Relaxed structures from a DFT study of the bcc W(110) / 3 O atoms per nm² / fcc Cu(111) junction

They can include metastable forms and reference structures, such as a clean host or a free molecule. Learned potentials proposed many of the starting structures, and made any amorphous part.

The stack (Cu85O3W70), relaxed in r2SCAN under constraints:
158
Lattice="8.8611 0 0 -2.2153 11.2348 0 0 0 33" pbc="T T F"
W 2.215 0 6.5
W 6.646 0 6.5
W 0 1.605 6.5
W 4.431 1.605 6.5
W 2.215 3.21 6.5
W 6.646 3.21 6.5
W 0 4.815 6.5
W 4.431 4.815 6.5
W 2.215 6.42 6.5
W 6.646 6.42 6.5
W 0 8.025 6.5
W 4.431 8.025 6.5
W 2.215 9.63 6.5
W 6.646 9.63 6.5
W 0 0 8.741
W 4.431 0 8.741
W 2.215 1.605 8.741
W 6.646 1.605 8.741
W 0 3.21 8.741
W 4.431 3.21 8.741
W 2.215 4.815 8.741
W 6.646 4.815 8.741
W 0 6.42 8.741
W 4.431 6.42 8.741
W 2.215 8.025 8.741
W 6.646 8.025 8.741
W 0 9.63 8.741
W 4.431 9.63 8.741
W 2.215 0 10.983
W -0.002 1.605 10.978
W 4.43 1.604 10.983
W 2.21 3.209 10.984
W 6.648 3.209 10.982
W 0.004 4.816 10.988
W 4.425 4.811 10.986
W 2.216 6.419 10.993
W 6.641 6.418 10.989
W 0.002 8.023 10.989
W 4.427 8.024 10.985
W 2.208 9.628 10.985
W 6.649 9.628 10.982
W 4.428 11.23 10.979
W 8.854 0.002 13.205
W 2.203 1.609 13.218
W 6.638 1.599 13.204
W -0.001 3.206 13.235
W 4.416 3.204 13.218
W 6.647 4.808 13.212
W -0.008 6.419 13.231
W 6.646 8.026 13.213
W -0.001 9.629 13.238
W 4.415 9.633 13.217
W 2.202 11.228 13.217
W 2.202 4.809 13.254
W 4.413 6.418 13.251
W 2.202 8.031 13.252
W 2.2 0.017 15.419
W -0.006 1.61 15.421
W 4.384 1.593 15.404
W 6.611 3.15 15.424
W 4.513 4.807 15.449
W 6.685 6.417 15.428
W 6.607 9.678 15.423
W 4.387 11.212 15.406
W 2.198 3.272 15.517
W -0.107 4.794 15.491
W 2.058 6.414 15.47
W -0.105 8.04 15.494
W 4.509 8.022 15.451
W 2.198 9.562 15.518
O 5.067 6.415 16.625
O 2.958 4.898 16.663
O 2.953 7.934 16.661
Cu 0.203 0.091 17.52
Cu 4.596 0.07 17.508
Cu 2.385 1.538 17.515
Cu 6.848 1.495 17.514
Cu 4.696 2.885 17.582
Cu 0.108 2.981 17.566
Cu 6.76 4.409 17.614
Cu -0.636 6.417 17.631
Cu 6.762 8.425 17.618
Cu 0.109 9.855 17.558
Cu 4.69 9.94 17.59
Cu 1.36 5.1 17.787
Cu 1.358 7.737 17.786
Cu 3.089 0.176 19.547
Cu 5.438 6.419 19.518
Cu 7.525 0.168 19.58
Cu 0.876 1.431 19.557
Cu 5.306 1.433 19.572
Cu 3.128 2.697 19.601
Cu 7.525 2.701 19.604
Cu 3.164 5.179 19.643
Cu 3.165 7.668 19.641
Cu -1.334 10.13 19.606
Cu 3.13 10.15 19.601
Cu 5.362 3.961 19.67
Cu 7.633 5.176 19.718
Cu -1.226 7.655 19.72
Cu 5.366 8.873 19.675
Cu 0.931 3.886 19.76
Cu 0.958 6.42 19.768
Cu 0.932 8.957 19.757
Cu 1.678 0.173 21.665
Cu 6.11 0.19 21.681
Cu 3.894 1.424 21.679
Cu 8.323 1.419 21.669
Cu 1.69 2.637 21.718
Cu 6.107 2.661 21.703
Cu -0.543 3.899 21.744
Cu 3.898 3.914 21.704
Cu 6.115 5.174 21.711
Cu 3.929 6.422 21.676
Cu 6.118 7.664 21.713
Cu -0.542 8.932 21.744
Cu 3.899 8.93 21.702
Cu 1.691 10.198 21.717
Cu 6.109 10.177 21.703
Cu 1.703 5.157 21.753
Cu -0.521 6.417 21.768
Cu 1.704 7.682 21.751
Cu 0.233 0.173 23.769
Cu 4.664 0.173 23.769
Cu 2.449 1.421 23.769
Cu 6.879 1.421 23.769
Cu 0.233 2.669 23.769
Cu 4.664 2.669 23.769
Cu 2.449 3.918 23.769
Cu 6.879 3.918 23.769
Cu 0.233 5.166 23.769
Cu 4.664 5.166 23.769
Cu 2.449 6.414 23.769
Cu 6.879 6.414 23.769
Cu 0.233 7.663 23.769
Cu 4.664 7.663 23.769
Cu 2.449 8.911 23.769
Cu 6.879 8.911 23.769
Cu 0.233 10.159 23.769
Cu 4.664 10.159 23.769
Cu 3.215 0.173 25.834
Cu 7.646 0.173 25.834
Cu 1 1.421 25.834
Cu 5.431 1.421 25.834
Cu 3.215 2.669 25.834
Cu 7.646 2.669 25.834
Cu 1 3.918 25.834
Cu 5.431 3.918 25.834
Cu 3.215 5.166 25.834
Cu 7.646 5.166 25.834
Cu 1 6.414 25.834
Cu 5.431 6.414 25.834
Cu -1.215 7.663 25.834
Cu 3.215 7.663 25.834
Cu 1 8.911 25.834
Cu 5.431 8.911 25.834
Cu -1.215 10.159 25.834
Cu 3.215 10.159 25.834

The stack (Cu85O3W70), relaxed in r2SCAN under constraints:
158
Lattice="8.8611 0 0 -2.2153 11.2348 0 0 0 33" pbc="T T F"
W 2.215 0 6.5
W 6.646 0 6.5
W 0 1.605 6.5
W 4.431 1.605 6.5
W 2.215 3.21 6.5
W 6.646 3.21 6.5
W 0 4.815 6.5
W 4.431 4.815 6.5
W 2.215 6.42 6.5
W 6.646 6.42 6.5
W 0 8.025 6.5
W 4.431 8.025 6.5
W 2.215 9.63 6.5
W 6.646 9.63 6.5
W 0 0 8.741
W 4.431 0 8.741
W 2.215 1.605 8.741
W 6.646 1.605 8.741
W 0 3.21 8.741
W 4.431 3.21 8.741
W 2.215 4.815 8.741
W 6.646 4.815 8.741
W 0 6.42 8.741
W 4.431 6.42 8.741
W 2.215 8.025 8.741
W 6.646 8.025 8.741
W 0 9.63 8.741
W 4.431 9.63 8.741
W 6.646 0 10.982
W 0 1.604 10.983
W 4.433 1.608 10.979
W 2.212 3.21 10.982
W 6.653 3.21 10.984
W -0.002 4.815 10.989
W 4.434 4.815 10.985
W 2.22 6.42 10.989
W 6.645 6.42 10.993
W -0.004 8.023 10.988
W 4.436 8.027 10.986
W 2.214 9.63 10.982
W 6.651 9.629 10.984
W 0.003 11.233 10.978
W 4.439 0.004 13.204
W 2.222 1.6 13.204
W 6.661 1.609 13.217
W 0.001 3.208 13.238
W 4.447 3.204 13.215
W 2.215 4.811 13.212
W 0.008 6.419 13.23
W 2.214 8.03 13.211
W 0.001 9.631 13.235
W 4.446 9.634 13.217
W -2.202 11.229 13.218
W 6.659 4.807 13.252
W 4.448 6.419 13.251
W 6.659 8.029 13.254
W 6.695 0.008 15.403
W 0.017 1.585 15.42
W 4.477 1.625 15.404
W 2.256 3.158 15.422
W 4.355 4.814 15.449
W 2.177 6.419 15.427
W 4.35 8.029 15.448
W 2.251 9.687 15.425
W 0.008 11.227 15.421
W 6.666 3.274 15.517
W 0.106 4.797 15.495
W 6.805 6.423 15.472
W 0.108 8.042 15.492
W 6.665 9.563 15.516
O 3.796 6.42 16.623
O 5.911 4.9 16.66
O 5.904 7.938 16.661
Cu 4.227 0.111 17.51
Cu 8.694 0.058 17.511
Cu 2.009 1.511 17.516
Cu 6.482 1.532 17.502
Cu 4.164 2.9 17.583
Cu -0.111 2.988 17.554
Cu 2.097 4.422 17.611
Cu 0.628 6.422 17.634
Cu 2.12 8.405 17.605
Cu -0.094 9.844 17.562
Cu 4.162 9.951 17.577
Cu 7.496 5.103 17.797
Cu -1.368 7.742 17.796
Cu 7.998 1.432 19.541
Cu 3.412 6.433 19.524
Cu 1.348 0.181 19.554
Cu 5.776 0.186 19.565
Cu 3.559 1.444 19.575
Cu 1.333 2.706 19.604
Cu 5.728 2.7 19.595
Cu 1.332 10.159 19.606
Cu 5.722 10.151 19.601
Cu 3.483 3.964 19.673
Cu 1.221 5.181 19.718
Cu 5.684 5.185 19.652
Cu 1.216 7.685 19.713
Cu 5.682 7.668 19.651
Cu 3.481 8.901 19.671
Cu 7.926 3.879 19.761
Cu -0.958 6.426 19.771
Cu -0.942 8.972 19.761
Cu 4.293 0.197 21.678
Cu 8.717 0.18 21.671
Cu 2.074 1.436 21.676
Cu 6.506 1.437 21.67
Cu -0.144 2.656 21.718
Cu 4.272 2.684 21.704
Cu 2.041 3.923 21.733
Cu 6.458 3.928 21.728
Cu 4.244 5.193 21.691
Cu 2.043 6.43 21.714
Cu 6.45 6.43 21.733
Cu 4.242 7.67 21.689
Cu 2.039 8.939 21.731
Cu 6.455 8.928 21.73
Cu -0.146 10.195 21.72
Cu 4.268 10.182 21.701
Cu -0.175 5.172 21.768
Cu -0.176 7.683 21.767
Cu 2.815 0.184 23.769
Cu 7.245 0.184 23.769
Cu 0.599 1.432 23.769
Cu 5.03 1.432 23.769
Cu 2.815 2.68 23.769
Cu 7.245 2.68 23.769
Cu 0.599 3.929 23.769
Cu 5.03 3.929 23.769
Cu 2.815 5.177 23.769
Cu 7.245 5.177 23.769
Cu 0.599 6.425 23.769
Cu 5.03 6.425 23.769
Cu 2.815 7.674 23.769
Cu 7.245 7.674 23.769
Cu 0.599 8.922 23.769
Cu 5.03 8.922 23.769
Cu -1.616 10.17 23.769
Cu 2.815 10.17 23.769
Cu 1.366 0.184 25.834
Cu 5.797 0.184 25.834
Cu 3.581 1.432 25.834
Cu 8.012 1.432 25.834
Cu 1.366 2.68 25.834
Cu 5.797 2.68 25.834
Cu 3.581 3.929 25.834
Cu 8.012 3.929 25.834
Cu 1.366 5.177 25.834
Cu 5.797 5.177 25.834
Cu -0.849 6.425 25.834
Cu 3.581 6.425 25.834
Cu 1.366 7.674 25.834
Cu 5.797 7.674 25.834
Cu -0.849 8.922 25.834
Cu 3.581 8.922 25.834
Cu 1.366 10.17 25.834
Cu 5.797 10.17 25.834

The stack (Cu86O3W70), relaxed in r2SCAN under constraints:
159
Lattice="8.8611 0 0 -2.2153 11.2348 0 0 0 33" pbc="T T F"
W 2.215 0 6.5
W 6.646 0 6.5
W 0 1.605 6.5
W 4.431 1.605 6.5
W 2.215 3.21 6.5
W 6.646 3.21 6.5
W 0 4.815 6.5
W 4.431 4.815 6.5
W 2.215 6.42 6.5
W 6.646 6.42 6.5
W 0 8.025 6.5
W 4.431 8.025 6.5
W 2.215 9.63 6.5
W 6.646 9.63 6.5
W 0 0 8.741
W 4.431 0 8.741
W 2.215 1.605 8.741
W 6.646 1.605 8.741
W 0 3.21 8.741
W 4.431 3.21 8.741
W 2.215 4.815 8.741
W 6.646 4.815 8.741
W 0 6.42 8.741
W 4.431 6.42 8.741
W 2.215 8.025 8.741
W 6.646 8.025 8.741
W 0 9.63 8.741
W 4.431 9.63 8.741
W 2.214 -0.001 10.976
W 6.644 0.001 10.985
W -0.001 1.604 10.981
W 4.428 1.607 10.98
W 2.218 3.209 10.982
W 6.639 3.208 10.984
W -0.005 4.81 10.983
W 4.434 4.816 10.989
W 2.211 6.419 10.988
W 6.646 6.419 10.991
W -0.003 8.025 10.981
W 4.432 8.024 10.988
W 2.219 9.63 10.982
W 6.638 9.63 10.984
W 4.423 0.006 13.212
W 2.205 1.602 13.208
W 6.63 1.61 13.224
W -0.015 3.199 13.213
W 4.427 3.207 13.242
W 2.22 4.809 13.214
W -0.021 6.415 13.233
W 4.424 6.421 13.23
W 2.222 8.027 13.211
W 6.627 8.032 13.247
W -0.015 9.644 13.204
W 4.426 9.631 13.243
W 6.628 11.232 13.22
W 6.628 4.807 13.253
W 6.625 0.024 15.434
W -0.052 1.598 15.417
W 4.417 1.613 15.436
W 2.173 3.151 15.433
W 0.062 4.78 15.421
W 2.256 6.418 15.415
W 0.06 8.062 15.379
W 2.172 9.69 15.431
W -0.05 11.223 15.415
W 6.62 3.266 15.522
W 4.316 4.794 15.51
W 6.469 6.406 15.464
W 4.321 8.046 15.515
W 6.613 9.583 15.508
O 0.615 6.396 16.573
O -1.488 7.928 16.637
O 7.381 4.898 16.655
Cu 0.214 0.077 17.531
Cu 2.467 1.494 17.546
Cu 6.875 1.543 17.547
Cu 4.708 0.119 17.556
Cu 0.311 2.875 17.612
Cu 4.613 2.954 17.606
Cu 4.621 9.892 17.597
Cu 0.348 10.014 17.634
Cu 2.421 4.335 17.662
Cu 3.786 6.42 17.657
Cu 2.452 8.527 17.674
Cu 5.801 5.115 17.824
Cu 5.796 7.729 17.844
Cu 0.092 7.556 18.064
Cu 3.149 0.191 19.648
Cu 7.573 0.188 19.601
Cu 0.925 1.428 19.62
Cu 5.367 1.442 19.62
Cu -1.265 10.15 19.649
Cu 3.152 2.698 19.661
Cu 7.608 2.711 19.655
Cu 0.978 3.939 19.727
Cu 7.635 5.213 19.704
Cu 3.142 10.152 19.67
Cu 5.411 3.895 19.817
Cu 3.23 5.167 19.784
Cu 1.049 6.376 19.839
Cu 5.384 6.413 19.832
Cu 3.216 7.653 19.795
Cu 0.973 8.908 19.798
Cu 5.361 8.966 19.824
Cu -1.343 7.684 19.884
Cu 1.719 0.188 21.75
Cu 6.157 0.181 21.744
Cu 3.94 1.425 21.751
Cu 8.368 1.427 21.752
Cu 6.164 2.645 21.794
Cu 1.721 2.65 21.778
Cu -0.494 3.918 21.773
Cu 3.936 3.895 21.822
Cu 1.733 5.142 21.835
Cu 6.165 5.163 21.828
Cu -0.486 6.415 21.83
Cu 3.926 6.413 21.848
Cu 1.727 7.68 21.846
Cu -0.499 8.944 21.826
Cu 3.911 8.941 21.827
Cu 1.719 10.19 21.788
Cu 6.159 10.195 21.787
Cu 6.119 7.685 21.866
Cu 0.269 0.173 23.862
Cu 4.7 0.173 23.862
Cu 2.485 1.421 23.862
Cu 6.915 1.421 23.862
Cu 0.269 2.669 23.862
Cu 4.7 2.669 23.862
Cu 2.485 3.918 23.862
Cu 6.915 3.918 23.862
Cu 0.269 5.166 23.862
Cu 4.7 5.166 23.862
Cu 2.485 6.414 23.862
Cu 6.915 6.414 23.862
Cu 0.269 7.663 23.862
Cu 4.7 7.663 23.862
Cu 2.485 8.911 23.862
Cu 6.915 8.911 23.862
Cu 0.269 10.159 23.862
Cu 4.7 10.159 23.862
Cu 3.251 0.173 25.927
Cu 7.682 0.173 25.927
Cu 1.036 1.421 25.927
Cu 5.467 1.421 25.927
Cu 3.251 2.669 25.927
Cu 7.682 2.669 25.927
Cu 1.036 3.918 25.927
Cu 5.467 3.918 25.927
Cu 3.251 5.166 25.927
Cu 7.682 5.166 25.927
Cu 1.036 6.414 25.927
Cu 5.467 6.414 25.927
Cu -1.179 7.663 25.927
Cu 3.251 7.663 25.927
Cu 1.036 8.911 25.927
Cu 5.467 8.911 25.927
Cu -1.179 10.159 25.927
Cu 3.251 10.159 25.927

The stack (Cu84O3W70), relaxed in r2SCAN under constraints:
157
Lattice="8.8611 0 0 -2.2153 11.2348 0 0 0 33" pbc="T T F"
W 2.215 0 6.5
W 6.646 0 6.5
W 0 1.605 6.5
W 4.431 1.605 6.5
W 2.215 3.21 6.5
W 6.646 3.21 6.5
W 0 4.815 6.5
W 4.431 4.815 6.5
W 2.215 6.42 6.5
W 6.646 6.42 6.5
W 0 8.025 6.5
W 4.431 8.025 6.5
W 2.215 9.63 6.5
W 6.646 9.63 6.5
W 0 0 8.741
W 4.431 0 8.741
W 2.215 1.605 8.741
W 6.646 1.605 8.741
W 0 3.21 8.741
W 4.431 3.21 8.741
W 2.215 4.815 8.741
W 6.646 4.815 8.741
W 0 6.42 8.741
W 4.431 6.42 8.741
W 2.215 8.025 8.741
W 6.646 8.025 8.741
W 0 9.63 8.741
W 4.431 9.63 8.741
W 2.215 0.001 10.981
W -0.002 1.606 10.977
W 4.431 1.604 10.982
W 2.212 3.211 10.985
W 6.648 3.21 10.982
W 0.005 4.816 10.989
W 4.426 4.812 10.989
W 2.217 6.419 10.995
W 6.64 6.418 10.991
W 0.001 8.022 10.989
W 4.426 8.022 10.986
W 2.209 9.628 10.983
W 6.648 9.627 10.981
W 4.429 11.23 10.978
W 8.854 0 13.2
W 2.206 1.61 13.214
W 6.639 1.6 13.201
W 0 3.207 13.233
W 4.418 3.206 13.22
W 6.648 4.809 13.217
W -0.007 6.417 13.23
W 6.637 8.025 13.218
W 0.001 9.631 13.231
W 4.41 9.628 13.217
W 2.202 11.227 13.211
W 2.202 4.814 13.262
W 4.412 6.419 13.262
W 2.203 8.027 13.255
W 2.205 0.008 15.416
W -0.002 1.601 15.406
W 4.386 1.59 15.399
W 6.617 3.149 15.426
W 6.685 6.432 15.435
W 6.595 9.674 15.412
W 4.384 11.2 15.396
W 2.202 3.276 15.508
W -0.103 4.802 15.492
W 4.52 4.819 15.455
W 2.04 6.441 15.502
W 4.463 8.01 15.479
W -0.106 8.057 15.461
W 2.199 9.549 15.529
O 5.069 6.421 16.649
O 2.969 4.915 16.659
O 2.85 7.919 16.684
Cu 4.615 0.049 17.488
Cu 0.231 0.078 17.497
Cu 2.408 1.545 17.495
Cu 6.863 1.463 17.497
Cu 0.084 2.94 17.549
Cu 0.145 9.784 17.506
Cu 4.739 2.888 17.562
Cu 6.784 4.505 17.559
Cu -0.397 6.527 17.565
Cu 6.82 8.393 17.585
Cu 4.722 9.898 17.56
Cu 1.385 4.963 17.763
Cu 5.534 6.366 19.439
Cu 3.143 0.096 19.494
Cu 7.591 0.122 19.541
Cu 0.941 1.373 19.529
Cu 5.369 1.385 19.537
Cu 3.272 7.617 19.511
Cu 3.206 2.634 19.573
Cu 7.587 2.653 19.58
Cu 5.457 3.921 19.625
Cu 3.25 5.117 19.569
Cu 7.767 5.141 19.628
Cu 1.041 8.841 19.571
Cu 5.441 8.828 19.623
Cu -1.256 10.068 19.55
Cu 3.196 10.105 19.552
Cu 1.014 3.812 19.736
Cu 1.076 6.388 19.653
Cu -1.137 7.601 19.66
Cu 1.752 0.117 21.612
Cu 6.185 0.13 21.63
Cu 3.967 1.357 21.626
Cu 8.396 1.366 21.624
Cu 3.983 3.862 21.646
Cu 6.213 5.13 21.638
Cu 4.015 6.373 21.587
Cu 1.798 7.63 21.647
Cu 6.209 7.612 21.648
Cu 3.978 8.871 21.629
Cu 1.761 10.124 21.623
Cu 6.193 10.121 21.644
Cu 1.771 2.582 21.675
Cu 6.178 2.607 21.653
Cu -0.467 3.851 21.688
Cu 1.793 5.114 21.679
Cu -0.42 6.367 21.695
Cu -0.436 8.876 21.657
Cu 0.318 0.118 23.701
Cu 4.748 0.118 23.701
Cu 2.533 1.367 23.701
Cu 6.963 1.367 23.701
Cu 0.318 2.615 23.701
Cu 4.748 2.615 23.701
Cu 2.533 3.863 23.701
Cu 6.963 3.863 23.701
Cu 0.317 5.111 23.701
Cu 4.748 5.111 23.701
Cu 2.533 6.36 23.701
Cu 6.963 6.36 23.701
Cu 0.317 7.608 23.701
Cu 4.748 7.608 23.701
Cu 2.533 8.856 23.701
Cu 6.963 8.856 23.701
Cu 0.317 10.105 23.701
Cu 4.748 10.105 23.701
Cu 3.3 0.118 25.766
Cu 7.73 0.118 25.766
Cu 1.084 1.367 25.766
Cu 5.515 1.367 25.766
Cu 3.3 2.615 25.766
Cu 7.73 2.615 25.766
Cu 1.084 3.863 25.766
Cu 5.515 3.863 25.766
Cu 3.3 5.111 25.766
Cu 7.73 5.111 25.766
Cu 1.084 6.36 25.766
Cu 5.515 6.36 25.766
Cu -1.131 7.608 25.766
Cu 3.3 7.608 25.766
Cu 1.084 8.856 25.766
Cu 5.515 8.856 25.766
Cu -1.131 10.105 25.766
Cu 3.3 10.105 25.766

The stack (Cu86O3W70), relaxed in r2SCAN under constraints:
159
Lattice="8.8611 0 0 -2.2153 11.2348 0 0 0 33" pbc="T T F"
W 2.215 0 6.5
W 6.646 0 6.5
W 0 1.605 6.5
W 4.431 1.605 6.5
W 2.215 3.21 6.5
W 6.646 3.21 6.5
W 0 4.815 6.5
W 4.431 4.815 6.5
W 2.215 6.42 6.5
W 6.646 6.42 6.5
W 0 8.025 6.5
W 4.431 8.025 6.5
W 2.215 9.63 6.5
W 6.646 9.63 6.5
W 0 0 8.741
W 4.431 0 8.741
W 2.215 1.605 8.741
W 6.646 1.605 8.741
W 0 3.21 8.741
W 4.431 3.21 8.741
W 2.215 4.815 8.741
W 6.646 4.815 8.741
W 0 6.42 8.741
W 4.431 6.42 8.741
W 2.215 8.025 8.741
W 6.646 8.025 8.741
W 0 9.63 8.741
W 4.431 9.63 8.741
W 2.217 0.004 10.977
W 6.649 0.002 10.986
W 0.002 1.61 10.981
W 4.435 1.609 10.981
W 2.219 3.211 10.985
W 6.647 3.212 10.982
W 0.001 4.815 10.982
W 4.433 4.817 10.992
W 2.218 6.417 10.987
W 6.644 6.419 10.989
W 0.004 8.026 10.984
W 4.429 8.024 10.989
W 2.218 9.63 10.982
W 6.645 9.632 10.984
W 0.01 0.006 13.224
W 4.44 0.004 13.222
W 2.231 1.606 13.218
W 6.657 1.613 13.217
W 0.013 3.21 13.22
W 4.445 3.211 13.229
W 2.233 4.813 13.242
W 6.653 4.81 13.239
W 0.013 6.4 13.211
W 4.424 6.416 13.236
W 2.23 8.016 13.238
W 6.64 8.028 13.229
W 0.011 9.645 13.207
W 4.428 9.633 13.22
W 6.664 0.046 15.438
W 0.028 1.638 15.416
W 4.441 1.585 15.429
W 2.236 3.202 15.431
W 6.58 6.415 15.417
W 0.015 8.023 15.36
W 6.592 9.658 15.426
W 6.678 3.214 15.453
W 0.033 4.843 15.47
W 4.461 4.783 15.502
W 2.323 6.413 15.495
W 4.519 8.066 15.517
W 2.301 9.642 15.453
W 0.026 11.215 15.473
O -0.685 6.582 16.631
O 1.544 7.943 16.633
O -0.675 9.451 16.641
Cu 0.236 3.119 17.546
Cu 4.813 0.214 17.595
Cu 0.215 0.336 17.625
Cu 2.478 1.657 17.552
Cu 6.903 1.664 17.556
Cu 4.656 3.053 17.571
Cu 2.519 4.526 17.603
Cu 6.628 4.63 17.631
Cu 4.316 6.312 17.594
Cu 4.795 10.068 17.648
Cu 6.089 7.984 17.669
Cu 2.695 8.879 17.916
Cu 0.458 10.377 17.935
Cu 0.349 5.583 17.954
Cu 1.055 1.659 19.63
Cu 5.499 1.666 19.646
Cu 7.702 2.939 19.624
Cu 7.708 0.398 19.674
Cu 3.281 2.924 19.65
Cu 1.118 4.164 19.73
Cu 5.502 4.156 19.729
Cu 3.364 5.405 19.743
Cu 5.638 6.62 19.691
Cu -1.032 7.886 19.71
Cu 3.33 0.448 19.766
Cu 7.757 5.401 19.825
Cu 1.222 6.694 19.848
Cu 3.474 7.83 19.84
Cu 5.618 9.126 19.779
Cu -1.122 10.394 19.78
Cu 3.348 10.362 19.752
Cu 1.162 9.128 19.866
Cu 1.877 0.415 21.803
Cu 6.31 0.419 21.778
Cu 4.103 1.666 21.784
Cu 8.522 1.656 21.75
Cu 1.879 2.881 21.765
Cu 6.319 2.891 21.771
Cu -0.324 4.123 21.809
Cu 4.093 4.123 21.801
Cu 1.906 5.371 21.828
Cu 6.316 5.375 21.822
Cu -0.309 6.645 21.827
Cu 4.137 6.613 21.835
Cu 6.335 7.879 21.807
Cu -0.332 9.144 21.824
Cu 4.124 9.154 21.835
Cu 1.9 10.419 21.836
Cu 6.306 10.407 21.815
Cu 1.928 7.899 21.862
Cu 0.444 0.393 23.866
Cu 4.875 0.393 23.866
Cu 2.659 1.641 23.866
Cu 7.09 1.641 23.866
Cu 0.444 2.889 23.866
Cu 4.875 2.889 23.866
Cu 2.659 4.138 23.866
Cu 7.09 4.138 23.866
Cu 0.444 5.386 23.866
Cu 4.875 5.386 23.866
Cu 2.659 6.634 23.866
Cu 7.09 6.634 23.866
Cu 0.444 7.883 23.866
Cu 4.875 7.883 23.866
Cu -1.771 9.131 23.866
Cu 2.659 9.131 23.866
Cu 0.444 10.379 23.866
Cu 4.875 10.379 23.866
Cu 3.426 0.393 25.931
Cu 7.857 0.393 25.931
Cu 1.211 1.641 25.931
Cu 5.641 1.641 25.931
Cu 3.426 2.889 25.931
Cu 7.857 2.889 25.931
Cu 1.211 4.138 25.931
Cu 5.641 4.138 25.931
Cu -1.005 5.386 25.931
Cu 3.426 5.386 25.931
Cu 1.211 6.634 25.931
Cu 5.641 6.634 25.931
Cu -1.005 7.883 25.931
Cu 3.426 7.883 25.931
Cu 1.211 9.131 25.931
Cu 5.641 9.131 25.931
Cu -1.005 10.379 25.931
Cu 3.426 10.379 25.931

The stack (Cu89O3W70), relaxed in r2SCAN under constraints:
162
Lattice="8.8611 0 0 -2.2153 11.2348 0 0 0 33" pbc="T T F"
W 2.215 0 6.5
W 6.646 0 6.5
W 0 1.605 6.5
W 4.431 1.605 6.5
W 2.215 3.21 6.5
W 6.646 3.21 6.5
W 0 4.815 6.5
W 4.431 4.815 6.5
W 2.215 6.42 6.5
W 6.646 6.42 6.5
W 0 8.025 6.5
W 4.431 8.025 6.5
W 2.215 9.63 6.5
W 6.646 9.63 6.5
W 0 0 8.741
W 4.431 0 8.741
W 2.215 1.605 8.741
W 6.646 1.605 8.741
W 0 3.21 8.741
W 4.431 3.21 8.741
W 2.215 4.815 8.741
W 6.646 4.815 8.741
W 0 6.42 8.741
W 4.431 6.42 8.741
W 2.215 8.025 8.741
W 6.646 8.025 8.741
W 0 9.63 8.741
W 4.431 9.63 8.741
W 2.217 -0.001 10.989
W 0.006 1.598 10.982
W 4.426 1.598 10.985
W 2.219 3.206 10.982
W 6.64 3.202 10.978
W -0.007 4.814 10.978
W 4.429 4.815 10.98
W 2.216 6.424 10.982
W 6.643 6.425 10.978
W 0.007 8.032 10.983
W 4.425 8.03 10.986
W 2.218 9.631 10.991
W 6.651 9.632 10.984
W 4.436 11.229 10.986
W 2.214 1.595 13.246
W 6.642 1.585 13.21
W 0.005 3.199 13.193
W 4.41 3.202 13.231
W 2.205 4.816 13.197
W 6.617 4.815 13.211
W 0.003 6.428 13.195
W 4.411 6.429 13.23
W 2.214 8.032 13.247
W 6.642 8.046 13.21
W 0.005 9.634 13.239
W 4.427 9.631 13.237
W -2.21 11.232 13.237
W 2.213 11.233 13.24
W 0.018 4.813 15.341
W 6.694 3.162 15.367
W 4.203 4.809 15.435
W 6.69 6.464 15.37
W 2.237 0.012 15.491
W -0.031 1.567 15.476
W 4.42 1.635 15.499
W 2.088 3.204 15.48
W 2.09 6.422 15.485
W 4.423 7.999 15.498
W -0.03 8.057 15.474
W 2.226 9.644 15.48
W 6.645 9.606 15.464
W 4.421 11.228 15.456
O 7.224 4.813 16.537
O 5.114 3.358 16.572
O 5.104 6.269 16.568
Cu 1.16 4.804 17.739
Cu 0.783 9.799 17.705
Cu 5.198 9.791 17.669
Cu -1.432 11.047 17.695
Cu 2.993 11.04 17.69
Cu 3.087 1.084 17.783
Cu 7.528 1.052 17.773
Cu 1.007 2.294 17.788
Cu 0.988 7.305 17.793
Cu -1.337 8.55 17.777
Cu 3.064 8.517 17.767
Cu 3.232 3.557 17.904
Cu 3.226 6.047 17.907
Cu 7.794 3.486 17.958
Cu -1.086 6.113 17.977
Cu 5.438 2.221 18.088
Cu 5.428 7.385 18.094
Cu 3.892 9.779 19.844
Cu 1.687 1.031 19.882
Cu 8.37 2.259 19.924
Cu 1.731 3.541 19.905
Cu 3.978 4.796 19.944
Cu 1.728 6.055 19.907
Cu -0.492 7.338 19.933
Cu 1.684 8.569 19.883
Cu -0.531 9.818 19.864
Cu 1.68 11.036 19.851
Cu 6.112 11.019 19.858
Cu 6.142 0.997 19.956
Cu 3.911 2.289 19.963
Cu 6.186 3.557 19.972
Cu -0.452 4.796 19.953
Cu 6.181 6.035 19.975
Cu 3.904 7.3 19.966
Cu 6.143 8.587 19.964
Cu 0.257 1.037 21.974
Cu 4.684 1.035 21.992
Cu 2.464 2.287 21.986
Cu 6.911 2.282 22.004
Cu 0.266 3.537 21.989
Cu 4.694 3.542 22.001
Cu 2.47 4.796 21.983
Cu 6.917 4.792 22.013
Cu 4.692 6.045 22.003
Cu 0.268 6.05 21.989
Cu 2.463 7.303 21.99
Cu 6.912 7.303 22.006
Cu 4.683 8.547 21.995
Cu 0.259 8.556 21.975
Cu 2.478 9.793 21.959
Cu 6.916 9.796 21.984
Cu 0.267 11.037 21.97
Cu 4.695 11.019 21.973
Cu 3.24 1.04 24.047
Cu 7.67 1.04 24.047
Cu 1.024 2.288 24.047
Cu 5.455 2.288 24.047
Cu 3.24 3.537 24.047
Cu 7.67 3.537 24.047
Cu 1.024 4.785 24.047
Cu 5.455 4.785 24.047
Cu 3.24 6.033 24.047
Cu 7.67 6.033 24.047
Cu 1.024 7.282 24.047
Cu 5.455 7.282 24.047
Cu -1.191 8.53 24.047
Cu 3.24 8.53 24.047
Cu 1.024 9.778 24.047
Cu 5.455 9.778 24.047
Cu -1.191 11.027 24.047
Cu 3.24 11.027 24.047
Cu 1.791 1.04 26.112
Cu 6.222 1.04 26.112
Cu -0.424 2.288 26.112
Cu 4.006 2.288 26.112
Cu 1.791 3.537 26.112
Cu 6.222 3.537 26.112
Cu -0.424 4.785 26.112
Cu 4.006 4.785 26.112
Cu 1.791 6.033 26.112
Cu 6.222 6.033 26.112
Cu -0.424 7.282 26.112
Cu 4.006 7.282 26.112
Cu 1.791 8.53 26.112
Cu 6.222 8.53 26.112
Cu -0.424 9.778 26.112
Cu 4.006 9.778 26.112
Cu 1.791 11.027 26.112
Cu 6.222 11.027 26.112
